Relaxed structures: I4/mcm Ta2Si(101) on Pm-3m LaMg(100)

4 cells of Ta2Si(101) on 6 of LaMg(100), with [10-1] along [010]; the film is strained by −0.4% and −3.4% in the plane and +1.5% along its normal. The learned potential PET-MAD placed the film on the substrate, for up to three pairs of terminations. DFT then relaxed up to 6 Å on each side of the interface, with the rest of the substrate held and the rest of the film rigid, and the same atoms of each slab alone.

The interface (18 La, 18 Mg, 24 Si and 48 Ta atoms), relaxed in r2SCAN+rVV10:
108
Lattice="7.9269 0 0 0 11.8903 0 0 0 34.56" pbc="T T F"
La 3.96 3.962 6.649
La 7.923 3.962 6.649
La 3.96 7.925 6.649
La 7.923 7.925 6.649
La 3.96 11.889 6.649
La 7.923 11.889 6.649
Mg 1.98 1.981 8.494
Mg 5.944 1.981 8.494
Mg 1.98 5.944 8.494
Mg 5.944 5.944 8.494
Mg 1.98 9.908 8.494
Mg 5.944 9.908 8.494
La 3.959 0.001 10.462
La 7.922 0.001 10.462
La 3.959 3.964 10.462
La 7.922 3.964 10.462
La 3.959 7.928 10.462
La 7.922 7.928 10.462
Mg 5.852 5.782 12.433
Mg 5.639 9.797 12.383
Mg 1.792 2.052 12.489
Mg 2.332 9.725 12.503
Mg 6.075 2.276 12.6
Mg 2.194 6.194 12.581
La 4.014 0.207 14.013
La 7.827 8.254 14.1
La 7.926 11.443 14.195
La 0.122 4.289 14.516
La 3.236 4.041 14.996
La 4.847 7.497 15.001
Mg 6.326 1.733 15.721
Mg 2.499 9.96 15.699
Mg 1.699 1.392 16.298
Mg 1.78 7.171 16.367
Mg 5.718 10.341 16.372
Mg 5.79 4.444 16.601
Ta 4.087 0.315 17.709
Ta 0.158 9.155 17.679
Ta 0.131 3.182 17.788
Si 1.714 5.134 17.838
Ta 4.095 6.196 17.822
Si 5.687 8.176 17.888
Si 1.688 11.168 17.899
Si 5.643 2.277 18.075
Ta 7.206 0.215 18.298
Ta 7.27 6.161 18.264
Ta 3.269 9.085 18.325
Ta 3.254 3.139 18.35
Ta 1.695 1.267 19.609
Ta 1.704 7.196 19.577
Ta 5.681 10.209 19.587
Ta 5.7 4.29 19.656
Si 7.228 8.152 19.916
Si 3.257 11.113 19.919
Si 7.206 2.192 19.984
Si 3.256 5.162 19.968
Ta 4.816 1.256 20.327
Ta 0.865 4.253 20.277
Ta 4.84 7.227 20.283
Ta 0.867 10.193 20.264
Ta 7.256 0.181 21.609
Ta 3.282 3.171 21.614
Ta 7.246 6.147 21.605
Ta 3.28 9.113 21.6
Si 0.891 2.233 21.921
Si 4.848 5.214 21.935
Si 0.894 8.179 21.9
Si 4.856 11.133 21.922
Ta 2.476 0.207 22.248
Ta 6.442 9.128 22.244
Ta 6.434 3.19 22.273
Ta 2.463 6.163 22.262
Ta 4.867 1.299 23.556
Ta 0.904 4.272 23.556
Ta 4.867 7.244 23.556
Ta 0.904 10.217 23.556
Si 2.457 2.222 23.914
Si 6.421 5.194 23.914
Si 2.457 8.167 23.914
Si 6.421 11.139 23.914
Ta 0.046 1.301 24.25
Ta 4.009 4.273 24.25
Ta 0.046 7.246 24.25
Ta 4.009 10.219 24.25
Ta 2.457 0.196 25.552
Ta 6.42 3.169 25.552
Ta 2.457 6.141 25.552
Ta 6.42 9.114 25.552
Si 4.042 2.249 25.841
Si 0.079 5.222 25.841
Si 4.042 8.194 25.841
Si 0.079 11.167 25.841
Ta 5.569 0.195 26.207
Ta 1.606 3.167 26.207
Ta 5.569 6.14 26.207
Ta 1.606 9.112 26.207
Ta 0.024 1.294 27.414
Ta 3.987 4.267 27.414
Ta 0.024 7.24 27.414
Ta 3.987 10.212 27.414
Ta 3.037 1.24 27.955
Ta 7 4.213 27.955
Ta 3.037 7.185 27.955
Ta 7 10.158 27.955
Si 5.513 2.154 28.051
Si 1.549 5.127 28.051
Si 5.513 8.099 28.051
Si 1.549 11.072 28.051

The strained slab of I4/mcm Ta2Si(101) alone (24 Si and 48 Ta atoms), relaxed in r2SCAN+rVV10:
72
Lattice="7.9269 0 0 0 11.8903 0 0 0 24" pbc="T T F"
Si 5.644 2.277 6.841
Si 1.68 5.249 6.84
Si 5.644 8.222 6.841
Si 1.681 11.194 6.84
Ta 4.19 0.18 6.923
Ta 0.228 3.151 6.923
Ta 4.19 6.126 6.923
Ta 0.228 9.096 6.923
Ta 7.191 0.195 7.434
Ta 3.228 3.168 7.435
Ta 7.191 6.14 7.434
Ta 3.228 9.113 7.435
Ta 1.694 1.272 8.666
Ta 5.658 4.245 8.666
Ta 1.694 7.217 8.666
Ta 5.658 10.19 8.666
Si 7.191 2.181 9.047
Si 3.227 5.154 9.046
Si 7.191 8.127 9.047
Si 3.227 11.099 9.046
Ta 4.796 1.278 9.315
Ta 0.832 4.25 9.315
Ta 4.796 7.223 9.316
Ta 0.832 10.195 9.315
Ta 7.215 0.182 10.691
Ta 3.251 3.155 10.692
Ta 7.215 6.127 10.692
Ta 3.251 9.1 10.691
Si 0.85 2.24 10.983
Si 4.814 5.212 10.983
Si 0.85 8.185 10.983
Si 4.814 11.157 10.983
Ta 2.422 0.214 11.333
Ta 6.386 3.187 11.333
Ta 2.422 6.159 11.333
Ta 6.386 9.132 11.332
Ta 4.822 1.301 12.632
Ta 0.858 4.273 12.632
Ta 4.822 7.246 12.632
Ta 0.858 10.218 12.632
Si 2.412 2.223 12.991
Si 6.375 5.196 12.991
Si 2.412 8.169 12.991
Si 6.375 11.141 12.991
Ta 0 1.302 13.326
Ta 3.963 4.275 13.326
Ta 0 7.248 13.326
Ta 3.963 10.22 13.326
Ta 2.411 0.198 14.629
Ta 6.375 3.17 14.629
Ta 2.411 6.143 14.629
Ta 6.375 9.116 14.629
Si 3.997 2.251 14.918
Si 0.033 5.223 14.918
Si 3.997 8.196 14.918
Si 0.033 11.168 14.918
Ta 5.524 0.196 15.284
Ta 1.56 3.169 15.284
Ta 5.524 6.141 15.284
Ta 1.56 9.114 15.284
Ta 7.905 1.296 16.49
Ta 3.942 4.269 16.49
Ta 7.905 7.241 16.49
Ta 3.942 10.214 16.49
Ta 2.991 1.242 17.032
Ta 6.955 4.214 17.032
Ta 2.991 7.187 17.032
Ta 6.955 10.159 17.032
Si 5.467 2.156 17.128
Si 1.503 5.128 17.128
Si 5.467 8.101 17.128
Si 1.503 11.073 17.128

The interface (18 La, 18 Mg, 24 Si and 48 Ta atoms), relaxed in r2SCAN+rVV10:
108
Lattice="7.9269 0 0 0 11.8903 0 0 0 35.84" pbc="T T F"
Mg 1.984 1.974 6.78
Mg 5.947 1.974 6.78
Mg 1.984 5.938 6.78
Mg 5.947 5.938 6.78
Mg 1.984 9.901 6.78
Mg 5.947 9.901 6.78
La 0 3.959 8.755
La 3.964 3.959 8.755
La 0 7.923 8.755
La 3.964 7.923 8.755
La 0 11.886 8.755
La 3.964 11.886 8.755
Mg 1.984 1.979 10.739
Mg 5.948 1.979 10.739
Mg 1.984 5.942 10.739
Mg 5.948 5.942 10.739
Mg 1.984 9.906 10.739
Mg 5.948 9.906 10.739
La 0.017 0.009 12.621
La 3.928 0.02 12.622
La 0.018 3.926 12.736
La 7.907 7.95 12.691
La 3.942 4.085 12.758
La 3.966 7.768 12.771
Mg 2.075 9.905 14.457
Mg 5.843 9.999 14.488
Mg 5.786 1.948 14.55
Mg 2.047 1.946 14.679
Mg 6.26 5.815 14.834
Mg 1.66 6.014 14.859
La 7.908 11.841 16.294
La 3.832 4.063 16.526
La 4.135 8.009 16.464
La 7.919 8.315 16.905
La 3.867 11.752 16.958
La 7.67 3.283 17.138
Ta 2.198 1.663 18.892
Ta 6.273 10.416 18.9
Ta 6.086 4.721 19.002
Ta 2.366 7.369 19.011
Si 7.703 0.694 19.087
Si 3.768 9.546 19.078
Si 7.806 6.555 19.162
Si 3.757 3.621 19.258
Ta 1.355 10.488 19.4
Ta 5.318 1.588 19.467
Ta 5.371 7.488 19.53
Ta 1.382 4.507 19.651
Ta 3.789 11.582 20.744
Ta 7.726 2.65 20.813
Ta 7.766 8.619 20.786
Ta 3.787 5.646 20.861
Si 1.36 0.584 21.096
Si 5.324 9.516 21.127
Si 5.323 3.556 21.175
Si 1.365 6.561 21.198
Ta 6.895 11.554 21.437
Ta 2.929 2.619 21.503
Ta 6.917 5.608 21.504
Ta 2.93 8.611 21.464
Ta 5.355 1.549 22.816
Ta 1.397 4.542 22.826
Ta 5.348 7.52 22.809
Ta 1.373 10.486 22.8
Si 2.959 0.615 23.113
Si 6.926 3.594 23.133
Si 2.957 6.593 23.14
Si 6.915 9.559 23.112
Ta 0.583 1.579 23.436
Ta 4.538 10.512 23.438
Ta 4.546 4.561 23.465
Ta 0.574 7.548 23.461
Ta 2.973 2.67 24.761
Ta 6.937 5.643 24.761
Ta 2.973 8.615 24.761
Ta 6.937 11.588 24.761
Si 4.527 0.62 25.119
Si 0.563 3.593 25.119
Si 4.527 6.565 25.119
Si 0.563 9.538 25.119
Ta 6.078 2.672 25.455
Ta 2.115 5.644 25.455
Ta 6.078 8.617 25.455
Ta 2.115 11.59 25.455
Ta 0.563 1.567 26.758
Ta 4.526 4.54 26.758
Ta 0.563 7.512 26.758
Ta 4.526 10.485 26.758
Si 6.112 0.647 27.046
Si 2.148 3.62 27.046
Si 6.112 6.593 27.046
Si 2.148 9.565 27.046
Ta 3.675 1.565 27.412
Ta 7.639 4.538 27.412
Ta 3.675 7.511 27.412
Ta 7.639 10.483 27.412
Ta 6.056 2.665 28.619
Ta 2.093 5.638 28.619
Ta 6.056 8.611 28.619
Ta 2.093 11.583 28.619
Ta 1.143 2.611 29.161
Ta 5.106 5.584 29.161
Ta 1.143 8.556 29.161
Ta 5.106 11.529 29.161
Si 7.582 0.552 29.256
Si 3.618 3.525 29.256
Si 7.582 6.497 29.256
Si 3.618 9.47 29.256
